Relaxed structures from a DFT study of the midpoint of the slip by 1/2[1-11] on (110) in a random bcc Mo0.75Ti0.25 alloy

They can include metastable forms and reference structures, such as a clean host or a free molecule. Learned potentials proposed many of the starting structures, and made any amorphous part.

The alloy (54 Mo and 18 Ti atoms), relaxed in r2SCAN with the slip held at 50% of its length:
72
Lattice="7.2835 -5.1502 0 1.8209 10.3005 0 -1.3657 0 13.5658" pbc="T T T"
Mo 6.876 -3.842 1.167
Mo 5.027 1.258 1.239
Mo 6.808 3.818 1.24
Mo 3.175 -1.29 1.253
Ti 5.908 -1.328 1.282
Mo 2.278 1.29 1.282
Mo 7.749 1.29 1.259
Mo 1.42 3.889 1.253
Mo 4.11 3.854 1.284
Mo 3.159 6.419 1.271
Ti 5.918 6.41 1.317
Ti 2.25 9.033 1.302
Mo 4.997 -2.543 3.547
Mo 1.388 -0.032 3.522
Mo 4.091 -0.005 3.507
Ti 6.84 0.026 3.5
Ti 0.492 2.53 3.456
Mo 3.221 2.56 3.464
Mo 5.906 2.61 3.512
Mo 2.294 5.142 3.513
Mo 4.972 5.153 3.498
Ti 7.732 5.158 3.46
Mo 1.349 7.695 3.523
Mo 4.083 7.747 3.477
Mo 3.192 -1.29 5.745
Mo 5.933 -1.295 5.717
Mo 5.053 1.243 5.714
Ti 2.307 1.305 5.712
Mo 7.744 1.333 5.737
Ti 4.079 3.825 5.714
Mo 1.335 3.89 5.722
Mo 6.835 3.908 5.738
Mo 5.884 6.445 5.708
Mo 3.198 6.468 5.743
Mo 2.277 9.029 5.711
Ti 6.797 -3.855 5.779
Mo 5.003 -2.57 7.938
Mo 4.11 0.021 7.94
Ti 6.871 -0.026 7.94
Mo 2.288 5.146 7.937
Mo 1.356 7.709 7.941
Mo 1.358 -0.011 7.95
Mo 0.479 2.549 7.98
Mo 3.182 2.58 7.978
Ti 5.897 2.596 7.953
Mo 7.726 5.136 7.979
Ti 4.973 5.228 7.979
Mo 4.062 7.756 7.959
Ti 3.18 -1.285 10.17
Ti 5.97 -1.314 10.187
Mo -0.44 1.299 10.185
Mo 2.292 1.286 10.179
Mo 5.012 1.262 10.181
Mo 1.384 3.862 10.174
Mo 4.093 3.863 10.175
Mo 6.779 3.888 10.175
Mo 0.443 6.451 10.166
Mo 3.177 6.45 10.184
Mo 5.923 6.458 10.197
Ti 2.213 9.03 10.171
Mo 4.988 -2.555 12.391
Ti 1.462 0.009 12.428
Mo 4.19 -0.015 12.414
Mo 6.856 0.008 12.423
Mo 0.426 2.558 12.414
Mo 3.193 2.564 12.4
Mo 5.866 2.589 12.413
Mo 2.287 5.103 12.416
Mo 4.948 5.16 12.421
Ti 7.663 5.158 12.38
Ti 1.358 7.651 12.453
Mo 4.094 7.715 12.47

The alloy (54 Mo and 18 Ti atoms), relaxed in r2SCAN with the slip held at 50% of its length:
72
Lattice="7.2835 -5.1502 0 1.8209 10.3005 0 0.4552 -1.2876 13.5642" pbc="T T T"
Mo 6.354 1.32 1.037
Ti 5.511 -3.869 1.074
Ti 1.801 -1.305 1.116
Ti 7.257 -1.295 1.109
Mo 4.508 -1.245 1.104
Mo 0.955 1.309 1.122
Mo 3.656 1.27 1.072
Mo 8.185 3.791 1.09
Mo 2.783 3.851 1.105
Mo 5.486 3.871 1.063
Mo 1.806 6.387 1.099
Mo 4.555 6.414 1.086
Mo 6.858 -3.803 3.513
Mo 3.186 -1.382 3.501
Mo 5.896 -1.272 3.535
Ti 2.33 1.24 3.512
Mo 5.031 1.255 3.451
Mo 7.713 1.356 3.5
Ti 1.378 3.908 3.478
Mo 4.122 3.862 3.52
Mo 6.805 3.869 3.482
Mo 3.167 6.384 3.51
Mo 5.914 6.44 3.496
Ti 2.248 9.033 3.494
Mo 5.015 -2.584 5.737
Mo 7.746 -2.572 5.718
Ti 4.131 0.022 5.739
Mo 6.873 -0.049 5.738
Ti 5.908 2.532 5.728
Mo 3.15 2.606 5.738
Mo 8.657 2.62 5.747
Mo 2.271 5.194 5.739
Mo 5.019 5.18 5.746
Mo 7.713 5.157 5.724
Mo 4.103 7.738 5.721
Ti 1.331 0.011 5.783
Ti 7.721 1.304 7.945
Mo 4.107 3.855 7.938
Mo 3.183 6.417 7.938
Mo 6.817 -3.857 7.954
Mo 3.184 -1.297 7.953
Mo 5.931 -1.264 7.954
Mo 2.287 1.274 7.983
Mo 5 1.294 7.984
Ti 1.402 3.836 7.953
Ti 6.801 3.937 7.978
Mo 5.89 6.465 7.964
Mo 2.265 9.001 7.984
Ti 4.989 -2.563 10.198
Ti 7.77 -2.604 10.216
Mo 1.376 0.015 10.189
Mo 4.101 0.02 10.182
Mo 6.821 -0.028 10.193
Mo 3.203 2.576 10.186
Mo 5.924 2.573 10.181
Mo 8.616 2.586 10.176
Mo 2.271 5.147 10.171
Mo 5.014 5.162 10.185
Mo 7.757 5.164 10.22
Ti 4.034 7.752 10.15
Mo 6.793 -3.848 12.402
Ti 3.247 -1.283 12.407
Mo 5.961 -1.304 12.424
Mo 2.24 1.301 12.426
Mo 4.995 1.292 12.394
Mo 7.731 1.291 12.403
Mo 4.114 3.828 12.413
Mo 1.383 3.863 12.425
Mo 6.802 3.851 12.413
Ti 3.187 6.365 12.413
Ti 2.242 9.027 12.423
Mo 5.919 6.411 12.456

The alloy (54 Mo and 18 Ti atoms), relaxed in r2SCAN with the slip held at 50% of its length:
72
Lattice="7.2835 -5.1502 0 1.8209 10.3005 0 -0.4552 1.2876 13.5651" pbc="T T T"
Mo 4.538 -1.274 1.072
Ti 7.279 -1.343 1.105
Mo 0.973 1.284 1.068
Mo 3.651 1.285 1.093
Mo 6.362 1.28 1.075
Mo 8.176 3.813 1.091
Mo 2.76 3.869 1.093
Mo 5.467 3.873 1.087
Mo 1.812 6.419 1.081
Mo 4.541 6.435 1.081
Ti 7.323 6.426 1.074
Ti 3.618 9.034 1.139
Mo 5.488 -0.001 3.3
Ti 1.81 2.508 3.293
Mo 4.581 2.555 3.319
Mo 7.275 2.646 3.302
Mo 3.64 5.126 3.335
Mo 6.364 5.135 3.347
Ti 0.914 5.222 3.312
Mo 5.465 7.711 3.255
Ti 1.822 10.335 3.288
Mo 6.317 -2.504 3.388
Mo 2.777 -0.073 3.383
Mo 2.732 7.68 3.376
Mo 4.954 -2.564 5.736
Mo 1.363 0.002 5.736
Mo 4.114 -0.005 5.747
Mo 6.826 0.018 5.71
Mo 5.978 2.514 5.74
Ti 3.24 2.58 5.723
Ti 5.003 5.099 5.748
Mo 2.256 5.19 5.722
Mo 7.728 5.21 5.717
Ti 0.415 2.593 5.762
Mo 1.368 7.741 5.752
Mo 4.106 7.779 5.759
Mo 2.276 1.289 7.946
Mo 6.813 -3.879 7.987
Mo 3.156 -1.254 7.977
Mo 5.912 -1.29 7.968
Mo 5.032 1.304 7.952
Ti 7.784 1.251 7.974
Mo 1.375 3.842 7.981
Mo 4.092 3.878 7.982
Ti 6.809 3.876 7.983
Mo 3.193 6.439 7.969
Ti 5.883 6.507 7.985
Mo 2.263 9.003 7.959
Ti 1.3 0.025 10.14
Mo 5.023 -2.563 10.225
Ti 4.076 0.018 10.195
Ti 6.865 -0.036 10.211
Mo 5.909 2.549 10.203
Mo 0.476 2.582 10.188
Mo 3.199 2.599 10.182
Mo 2.299 5.148 10.194
Mo 5.013 5.152 10.201
Mo 7.698 5.165 10.189
Mo 1.353 7.722 10.196
Mo 4.098 7.741 10.193
Mo 5.881 -1.28 12.384
Ti 2.353 1.294 12.396
Mo 5.061 1.273 12.429
Mo 7.759 1.289 12.429
Mo 1.342 3.862 12.433
Mo 4.096 3.858 12.419
Mo 6.808 3.879 12.428
Mo 3.198 6.4 12.43
Mo 5.879 6.433 12.426
Ti 2.259 8.941 12.428
Ti 6.797 -3.846 12.454
Mo 3.181 -1.309 12.463

The alloy (54 Mo and 18 Ti atoms), relaxed in r2SCAN with the slip held at 50% of its length:
72
Lattice="7.2835 -5.1502 0 1.8209 10.3005 0 1.3657 0 13.567" pbc="T T T"
Mo 4.538 -1.28 1.081
Ti 7.275 -1.345 1.099
Mo 0.976 1.292 1.053
Mo 3.649 1.293 1.112
Mo 6.365 1.271 1.09
Mo 8.162 3.805 1.087
Mo 2.767 3.877 1.09
Mo 5.473 3.869 1.107
Mo 1.819 6.419 1.098
Mo 4.542 6.439 1.094
Ti 7.315 6.425 1.102
Ti 3.619 9.035 1.155
Mo 5.453 -0.008 3.306
Ti 8.202 0.038 3.327
Ti 1.823 2.542 3.3
Mo 4.588 2.556 3.308
Mo 7.272 2.608 3.332
Mo 3.672 5.135 3.336
Mo 6.336 5.149 3.337
Ti 9.103 5.169 3.27
Mo 5.459 7.734 3.287
Mo 6.353 -2.55 3.367
Mo 2.768 -0.03 3.36
Mo 2.722 7.699 3.351
Mo 7.299 -1.289 5.544
Ti 3.718 1.305 5.533
Mo 7.194 6.425 5.523
Mo 3.627 9.051 5.535
Mo 4.57 -1.299 5.575
Ti 0.848 1.297 5.62
Mo 6.48 1.262 5.572
Ti 5.45 3.832 5.569
Mo 2.689 3.864 5.553
Mo 8.219 3.916 5.59
Mo 1.835 6.476 5.557
Mo 4.527 6.465 5.583
Mo 4.137 7.695 7.948
Mo 4.97 -2.554 7.975
Mo 7.7 -2.539 7.975
Mo 1.396 -0.019 7.976
Mo 4.086 -0.001 7.95
Mo 6.81 0.025 7.986
Mo 3.163 2.558 7.956
Mo 5.875 2.576 7.98
Ti 8.644 2.586 7.972
Ti 2.342 5.134 7.95
Mo 5.033 5.142 7.988
Ti 7.716 5.213 7.972
Mo 6.855 -3.855 10.226
Ti 3.107 -1.272 10.163
Ti 5.89 -1.253 10.223
Ti 8.694 -1.312 10.209
Mo 2.291 1.295 10.201
Mo 4.995 1.321 10.202
Mo 7.728 1.273 10.197
Mo 4.122 3.868 10.213
Mo 6.845 3.861 10.222
Mo 9.521 3.858 10.205
Mo 3.175 6.42 10.212
Mo 5.939 6.447 10.202
Mo 7.694 -2.568 12.384
Ti 1.328 0.012 12.442
Ti 4.172 0.007 12.394
Mo 6.881 -0.008 12.442
Mo 3.156 2.576 12.443
Mo 5.922 2.569 12.434
Mo 8.636 2.586 12.445
Mo 5.026 5.112 12.442
Mo 7.7 5.146 12.43
Mo 2.291 5.156 12.44
Ti 4.09 7.651 12.437
Mo 5.002 -2.595 12.47

The alloy (54 Mo and 18 Ti atoms), relaxed in r2SCAN with the slip held at 50% of its length:
72
Lattice="7.2835 -5.1502 0 1.8209 10.3005 0 -1.3657 0 13.5675" pbc="T T T"
Ti 5.492 -3.875 1.115
Mo 4.541 -1.281 1.091
Ti 7.276 -1.342 1.105
Mo 0.972 1.291 1.061
Mo 3.65 1.286 1.12
Mo 6.372 1.267 1.096
Mo 8.165 3.802 1.091
Mo 2.762 3.883 1.088
Mo 5.47 3.869 1.111
Mo 1.817 6.422 1.098
Mo 4.541 6.444 1.094
Ti 1.799 -1.267 1.157
Mo 3.648 -2.568 3.302
Ti -0.001 0.002 3.289
Mo 5.451 0.003 3.334
Ti 1.83 2.545 3.301
Mo 4.572 2.565 3.294
Mo 7.27 2.619 3.337
Mo 3.666 5.134 3.344
Ti 0.92 5.192 3.334
Mo 6.345 5.15 3.334
Mo 6.358 -2.54 3.4
Mo 2.761 -0.039 3.367
Mo 2.725 7.678 3.363
Mo 5.428 -3.871 5.542
Mo 1.844 -1.288 5.533
Ti 3.674 1.327 5.532
Mo 6.416 1.257 5.543
Mo 4.556 -1.289 5.597
Mo 7.278 -1.28 5.558
Ti 0.879 1.289 5.619
Ti 5.458 3.839 5.558
Mo 2.685 3.899 5.55
Mo 8.21 3.889 5.575
Mo 1.815 6.474 5.556
Mo 4.571 6.46 5.58
Mo 6.399 -2.575 7.77
Mo 3.653 -2.545 7.818
Mo 0.032 -0.049 7.785
Mo 2.714 0.008 7.78
Mo 5.397 0.045 7.792
Mo 1.819 2.555 7.803
Mo 4.499 2.627 7.824
Ti 7.254 2.586 7.795
Ti 0.913 5.111 7.816
Mo 3.646 5.14 7.761
Ti 6.375 5.212 7.842
Mo 2.784 7.7 7.791
Ti 6.008 -1.312 10.181
Ti 3.147 -1.244 10.224
Mo -0.44 1.292 10.172
Mo 2.281 1.303 10.218
Mo 5.014 1.265 10.194
Mo 1.456 3.841 10.221
Mo 6.744 3.843 10.204
Mo 4.117 3.885 10.235
Mo 0.466 6.399 10.202
Mo 3.168 6.474 10.185
Mo 5.93 6.466 10.237
Ti 2.136 9.04 10.161
Mo 4.973 -2.56 12.393
Ti 1.431 -0.004 12.404
Mo 6.844 -0.002 12.436
Mo 5.898 2.587 12.446
Mo 4.961 5.152 12.432
Ti 1.349 7.672 12.432
Mo 4.159 -0.025 12.455
Mo 0.43 2.576 12.46
Mo 3.201 2.555 12.453
Mo 2.297 5.109 12.453
Ti 7.693 5.178 12.485
Mo 4.097 7.708 12.477

The alloy (54 Mo and 18 Ti atoms), relaxed in r2SCAN with the slip held at 50% of its length:
72
Lattice="7.2835 -5.1502 0 1.8209 10.3005 0 0.4552 -1.2876 13.5709" pbc="T T T"
Ti 5.476 -3.879 1.144
Mo 4.536 -1.275 1.107
Ti 7.266 -1.333 1.106
Mo 0.943 1.293 1.062
Mo 3.639 1.282 1.123
Mo 6.382 1.271 1.113
Mo 8.18 3.801 1.097
Mo 2.76 3.878 1.094
Mo 5.479 3.86 1.125
Mo 1.847 6.424 1.113
Mo 4.545 6.437 1.111
Ti 1.804 -1.261 1.154
Ti 7.284 -5.144 3.291
Mo 3.639 -2.56 3.323
Mo 5.45 0.006 3.336
Ti 8.209 0.037 3.326
Ti 1.828 2.54 3.292
Mo 4.571 2.56 3.298
Mo 7.279 2.618 3.336
Mo 6.346 5.147 3.345
Mo 6.355 -2.539 3.408
Mo 2.752 -0.036 3.374
Mo 3.671 5.133 3.35
Mo 2.728 7.679 3.369
Mo 5.435 -3.859 5.553
Mo 1.828 -1.275 5.558
Mo 4.557 -1.292 5.599
Mo 7.29 -1.29 5.553
Mo 6.415 1.24 5.553
Ti 0.879 1.296 5.63
Ti 3.673 1.31 5.553
Ti 5.451 3.824 5.56
Mo 2.693 3.897 5.561
Mo 8.207 3.904 5.583
Mo 1.825 6.484 5.567
Mo 4.564 6.468 5.592
Mo 7.287 -5.178 7.821
Mo 6.382 -2.571 7.788
Mo 3.619 -2.547 7.804
Mo 2.732 -0.005 7.801
Mo 5.462 0.023 7.79
Ti 8.216 -0.034 7.776
Mo 1.836 2.565 7.808
Mo 4.537 2.594 7.802
Ti 7.258 2.583 7.765
Mo 3.643 5.154 7.768
Ti 6.353 5.226 7.821
Mo 2.726 7.705 7.787
Mo 5.491 -3.89 10.044
Ti 1.774 -1.272 10.035
Ti 4.589 -1.296 10.028
Mo 0.941 1.266 10.023
Mo 3.635 1.298 10.034
Mo 6.344 1.299 10.028
Mo 2.737 3.909 10.017
Mo 5.438 3.873 10
Mo 8.141 3.891 10.017
Mo 4.573 6.423 10.034
Mo 1.783 6.474 10.034
Ti 7.327 -1.325 10.063
Mo 6.774 -3.778 12.396
Ti 3.219 -1.272 12.406
Mo 5.006 1.231 12.442
Mo 4.155 3.773 12.445
Mo 6.791 3.85 12.441
Mo 1.419 3.855 12.433
Ti 3.21 6.358 12.418
Mo 5.953 -1.298 12.466
Mo 2.249 1.315 12.47
Mo 7.736 1.269 12.457
Ti 9.469 3.938 12.491
Mo 5.92 6.404 12.493

The alloy (54 Mo and 18 Ti atoms), relaxed in r2SCAN with the slip held at 50% of its length:
72
Lattice="7.2834 -5.1501 0 1.8208 10.3003 0 -1.3656 0 13.5661" pbc="T T T"
Mo 5.991 -1.261 1.218
Ti 7.769 1.292 1.202
Ti 6.805 3.91 1.246
Mo 5.904 6.455 1.229
Mo 6.809 -3.892 1.275
Ti 3.24 -1.301 1.261
Mo 2.266 1.277 1.265
Mo 4.975 1.3 1.295
Mo 1.374 3.85 1.305
Mo 4.061 3.859 1.285
Mo 3.225 6.437 1.257
Mo 2.284 8.977 1.296
Ti 5.057 -2.562 3.506
Mo 1.373 0.025 3.483
Mo 4.063 0.003 3.513
Ti 6.821 -0.025 3.512
Mo 0.512 2.581 3.501
Mo 3.189 2.58 3.508
Mo 5.904 2.572 3.476
Mo 5.044 5.136 3.504
Mo 7.747 5.147 3.483
Mo 2.3 5.178 3.483
Mo 1.301 7.727 3.489
Ti 4.055 7.72 3.553
Ti 6.796 -3.832 5.685
Mo 3.224 -1.289 5.728
Mo 2.284 1.269 5.747
Mo 5.022 1.28 5.701
Mo 7.755 1.262 5.727
Mo 1.356 3.839 5.712
Ti 6.801 3.841 5.707
Mo 4.065 3.862 5.722
Mo 3.183 6.416 5.729
Ti 2.339 8.988 5.674
Mo 5.898 -1.275 5.758
Mo 5.872 6.441 5.752
Mo 1.367 0.013 7.949
Mo 4.076 -0.003 7.948
Mo 3.199 2.55 7.938
Ti 2.331 5.119 7.941
Mo 5.032 5.152 7.945
Ti 1.311 7.684 7.925
Mo 5.011 -2.554 7.957
Mo 6.825 -0.01 7.955
Mo 0.452 2.57 7.957
Mo 5.877 2.576 7.976
Ti 7.73 5.183 8.03
Mo 4.074 7.741 7.978
Mo 3.19 -1.284 10.179
Mo 5.861 -1.278 10.166
Mo -0.471 1.332 10.214
Mo 2.304 1.262 10.169
Mo 5.028 1.276 10.188
Ti 1.322 3.84 10.199
Mo 6.838 3.842 10.205
Ti 4.136 3.864 10.165
Mo 0.484 6.427 10.174
Mo 3.158 6.446 10.179
Mo 5.905 6.424 10.184
Ti 2.233 9.048 10.177
Ti 5.013 -2.579 12.433
Mo 1.312 0.006 12.43
Ti 6.907 -0.044 12.387
Ti 4.036 0.056 12.438
Mo 0.505 2.538 12.426
Mo 3.172 2.614 12.426
Mo 5.919 2.593 12.397
Mo 2.368 5.141 12.411
Mo 7.757 5.121 12.432
Mo 5.013 5.223 12.421
Mo 4.053 7.788 12.36
Mo 1.349 7.692 12.451

The alloy (54 Mo and 18 Ti atoms), relaxed in r2SCAN with the slip held at 50% of its length:
72
Lattice="7.2834 -5.1501 0 1.8208 10.3003 0 0.4552 -1.2875 13.5591" pbc="T T T"
Mo 5.46 -3.869 1.118
Mo 1.826 -1.294 1.094
Ti 4.552 -1.319 1.092
Mo 7.309 -1.261 1.142
Mo 0.888 1.29 1.062
Mo 3.648 1.332 1.054
Mo 6.391 1.276 1.077
Mo 2.739 3.83 1.096
Mo 5.461 3.864 1.11
Ti 8.179 3.913 1.094
Ti 1.866 6.413 1.067
Mo 4.563 6.427 1.1
Ti 6.877 -3.86 3.513
Mo 5.862 -1.275 3.495
Mo 3.172 -1.229 3.513
Mo 2.351 1.278 3.469
Mo 5.02 1.302 3.509
Mo 7.687 1.321 3.466
Mo 6.898 3.837 3.517
Ti 1.342 3.862 3.521
Mo 4.128 3.879 3.483
Mo 3.124 6.426 3.481
Ti 5.881 6.437 3.527
Mo 2.305 8.953 3.486
Mo 5.036 -2.583 5.735
Ti 1.344 0.043 5.714
Mo 6.833 -0.006 5.727
Ti 8.634 2.544 5.717
Mo 3.17 2.559 5.71
Mo 5.889 2.574 5.734
Mo 2.286 5.117 5.739
Mo 5.012 5.123 5.725
Ti 4.155 7.695 5.705
Mo 7.708 -2.554 5.756
Mo 4.1 -0.013 5.759
Mo 7.711 5.153 5.761
Mo 5.009 1.266 7.946
Ti 4.144 3.827 7.935
Mo 6.853 3.867 7.945
Ti 3.14 6.389 7.934
Mo 6.831 -3.843 7.963
Mo 3.187 -1.279 7.959
Mo 5.892 -1.289 7.954
Mo 2.274 1.291 7.961
Mo 7.696 1.296 7.98
Mo 1.361 3.858 7.959
Mo 5.902 6.45 7.982
Ti 2.278 9.039 8.028
Mo 5.015 -2.576 10.195
Mo 7.686 -2.567 10.164
Mo 1.35 0.042 10.228
Mo 4.108 -0.025 10.187
Mo 6.847 0.001 10.188
Ti 3.137 2.565 10.213
Ti 5.936 2.582 10.19
Mo 8.652 2.556 10.21
Mo 7.725 5.121 10.178
Mo 2.299 5.155 10.175
Mo 4.997 5.154 10.197
Ti 4.084 7.744 10.203
Ti 6.823 -3.857 12.428
Mo 3.179 -1.274 12.444
Ti 5.889 -1.222 12.406
Mo 2.286 1.265 12.415
Mo 4.988 1.321 12.411
Mo 7.726 1.3 12.398
Ti 1.409 3.826 12.365
Mo 4.143 3.858 12.425
Mo 6.86 3.877 12.446
Mo 3.184 6.442 12.442
Mo 5.911 6.464 12.382
Mo 2.29 8.998 12.391

The alloy (54 Mo and 18 Ti atoms), relaxed in r2SCAN with the slip held at 50% of its length:
72
Lattice="7.2834 -5.1501 0 1.8208 10.3003 0 -0.4552 1.2875 13.5783" pbc="T T T"
Ti 4.577 -1.325 1.096
Mo 7.314 -1.256 1.09
Mo 0.884 1.309 1.071
Mo 3.64 1.305 1.057
Mo 6.383 1.283 1.077
Mo 5.456 3.841 1.086
Mo 2.732 3.86 1.083
Ti 8.19 3.899 1.07
Ti 1.858 6.434 1.061
Mo 4.578 6.437 1.081
Mo 7.265 6.42 1.081
Mo 3.648 8.994 1.094
Ti 6.4 -2.542 3.303
Mo 2.745 0.048 3.27
Mo 5.406 0.031 3.341
Mo 4.577 2.593 3.312
Mo 7.273 2.602 3.32
Ti 0.892 5.107 3.327
Mo 6.416 5.105 3.294
Mo 3.657 5.173 3.298
Mo 2.679 7.74 3.313
Mo 1.84 10.279 3.34
Mo 1.9 2.535 3.352
Ti 5.402 7.71 3.392
Mo 4.977 -2.543 5.745
Ti 1.441 -0.023 5.683
Mo 6.784 0.048 5.736
Mo 5.94 2.576 5.737
Ti 0.436 2.659 5.729
Mo 2.256 5.093 5.711
Ti 7.711 5.113 5.707
Mo 4.976 5.166 5.719
Mo 1.399 7.648 5.746
Mo 4.115 -0.023 5.753
Mo 3.197 2.574 5.771
Mo 4.077 7.665 5.756
Ti 2.254 8.979 7.945
Ti 6.813 -3.833 8.025
Mo 3.178 -1.271 7.999
Mo 5.908 -1.271 7.982
Mo 2.266 1.296 7.962
Mo 4.994 1.29 7.97
Mo 7.744 1.281 7.986
Mo 4.094 3.837 7.955
Mo 1.34 3.87 7.978
Mo 6.798 3.87 7.986
Ti 3.244 6.394 7.972
Mo 5.935 6.43 7.958
Mo 4.995 -2.607 10.194
Ti 1.352 0.02 10.21
Mo 4.104 -0.003 10.208
Mo 6.773 0.014 10.179
Mo 3.195 2.549 10.194
Mo 0.439 2.619 10.243
Mo 5.935 2.579 10.193
Ti 2.224 5.136 10.219
Mo 7.746 5.132 10.21
Ti 5.027 5.153 10.188
Mo 1.391 7.732 10.187
Mo 4.088 7.726 10.213
Mo 6.858 -3.877 12.412
Mo 3.167 -1.266 12.393
Ti 7.774 1.255 12.377
Ti 4.971 1.36 12.416
Mo 1.385 3.832 12.431
Mo 4.081 3.892 12.424
Mo 6.812 3.871 12.411
Mo 2.274 9.02 12.447
Ti 5.915 -1.281 12.458
Mo 2.27 1.299 12.462
Mo 3.232 6.433 12.451
Mo 5.948 6.459 12.455

The alloy (54 Mo and 18 Ti atoms), relaxed in r2SCAN with the slip held at 50% of its length:
72
Lattice="7.2834 -5.1501 0 1.8208 10.3003 0 1.3656 0 13.5654" pbc="T T T"
Ti 4.593 -1.312 1.101
Mo 7.317 -1.257 1.086
Mo 0.883 1.287 1.099
Mo 3.649 1.292 1.077
Mo 6.385 1.29 1.097
Mo 2.726 3.847 1.103
Mo 5.445 3.851 1.104
Ti 8.189 3.903 1.104
Ti 1.867 6.447 1.077
Mo 4.568 6.441 1.096
Mo 7.244 6.422 1.102
Mo 3.659 8.991 1.119
Ti 6.427 -2.553 3.308
Mo 2.746 0.015 3.318
Mo 5.427 0.012 3.328
Ti 8.181 -0.033 3.319
Mo 1.886 2.557 3.316
Mo 4.55 2.583 3.314
Mo 7.276 2.576 3.318
Mo 6.405 5.145 3.321
Mo 9.122 5.147 3.342
Mo 3.652 5.179 3.301
Mo 2.671 7.731 3.346
Ti 5.411 7.723 3.378
Ti 0.877 1.323 5.534
Mo 6.383 1.293 5.487
Mo 2.721 3.845 5.532
Mo 5.411 3.83 5.531
Ti 3.709 8.981 5.535
Mo 4.62 -1.311 5.568
Mo 7.285 -1.252 5.586
Mo 3.659 1.249 5.583
Ti 8.14 3.875 5.564
Mo 1.842 6.437 5.607
Mo 4.552 6.375 5.588
Mo 7.214 6.458 5.589
Mo 5.908 2.541 7.939
Mo 3.167 2.572 7.943
Ti 4.077 7.666 7.937
Mo 5.022 -2.559 8.039
Mo 7.72 -2.539 7.983
Ti 1.358 0.039 7.998
Mo 4.106 -0.028 7.966
Mo 6.816 0.031 7.957
Mo 8.599 2.597 7.995
Mo 2.245 5.143 7.987
Ti 5.068 5.093 7.963
Mo 7.762 5.165 7.966
Mo 6.837 -3.898 10.199
Ti 3.164 -1.273 10.221
Mo 5.93 -1.292 10.22
Mo 8.602 -1.283 10.172
Mo 2.271 1.317 10.236
Mo 5.02 1.27 10.208
Mo 7.74 1.297 10.207
Ti 4.04 3.858 10.224
Ti 6.846 3.868 10.207
Mo 9.564 3.856 10.224
Mo 5.901 6.427 10.215
Mo 3.206 6.455 10.186
Mo 4.99 -2.553 12.394
Mo 1.395 -0.014 12.422
Ti 6.801 0.069 12.395
Mo 3.205 2.541 12.428
Mo 5.896 2.606 12.428
Mo 8.632 2.589 12.415
Ti 2.313 5.12 12.37
Mo 5.045 5.149 12.449
Mo 4.092 7.732 12.449
Ti 7.745 -2.577 12.451
Mo 4.094 0.014 12.463
Mo 7.764 5.171 12.461

The alloy (54 Mo and 18 Ti atoms), relaxed in r2SCAN with the slip held at 50% of its length:
72
Lattice="7.2834 -5.1501 0 1.8208 10.3003 0 -1.3656 0 13.5722" pbc="T T T"
Mo 5.422 -3.881 1.099
Mo 1.842 -1.31 1.119
Ti 4.586 -1.313 1.103
Mo 7.315 -1.255 1.095
Mo 0.878 1.294 1.102
Mo 3.645 1.299 1.082
Mo 6.388 1.291 1.109
Mo 2.724 3.852 1.115
Mo 5.443 3.851 1.103
Ti 8.19 3.901 1.099
Ti 1.875 6.439 1.083
Mo 4.574 6.434 1.092
Ti 6.416 -2.563 3.325
Mo 0.019 -0.007 3.329
Mo 2.741 0.028 3.312
Mo 5.422 0.015 3.343
Mo 1.887 2.569 3.329
Mo 4.558 2.582 3.329
Mo 7.268 2.575 3.323
Mo 6.41 5.135 3.325
Mo 3.663 5.172 3.311
Mo 2.674 7.733 3.335
Ti 3.592 -2.579 3.391
Ti 0.894 5.124 3.356
Ti 1.891 -1.327 5.523
Mo 4.599 -1.297 5.546
Ti 0.877 1.297 5.518
Mo 6.38 1.292 5.524
Mo 2.716 3.834 5.539
Mo 5.418 -3.858 5.576
Mo 7.273 -1.276 5.579
Mo 3.649 1.266 5.576
Mo 5.416 3.869 5.559
Ti 8.164 3.87 5.563
Mo 1.845 6.423 5.571
Mo 4.543 6.41 5.577
Mo 3.635 -2.561 7.8
Mo 6.387 -2.559 7.784
Mo 2.772 -0.017 7.79
Mo 5.486 -0.018 7.769
Mo 4.574 2.528 7.784
Mo 1.845 2.571 7.816
Mo 7.227 2.593 7.804
Ti 3.65 5.112 7.795
Mo 6.35 5.133 7.791
Mo 0.896 5.159 7.76
Ti 2.69 7.705 7.811
Ti -0.049 0.075 7.877
Mo 3.183 -1.307 10.224
Mo 5.814 -1.269 10.18
Mo 2.279 1.267 10.191
Mo 5.006 1.283 10.221
Ti 4.174 3.83 10.212
Ti 1.298 3.885 10.202
Mo 6.872 3.871 10.237
Mo 3.175 6.403 10.188
Mo 5.907 6.396 10.203
Mo 0.475 6.47 10.178
Ti 2.263 9.023 10.241
Mo -0.46 1.348 10.258
Ti 6.865 -0.036 12.417
Ti 4.054 0.064 12.417
Mo 0.479 2.555 12.442
Mo 3.161 2.613 12.444
Mo 5.907 2.576 12.439
Mo 2.312 5.15 12.448
Mo 7.775 5.137 12.44
Mo 4.076 7.748 12.408
Ti 5.008 -2.563 12.468
Mo 1.361 0.015 12.483
Mo 5.04 5.164 12.458
Mo 1.366 7.724 12.457
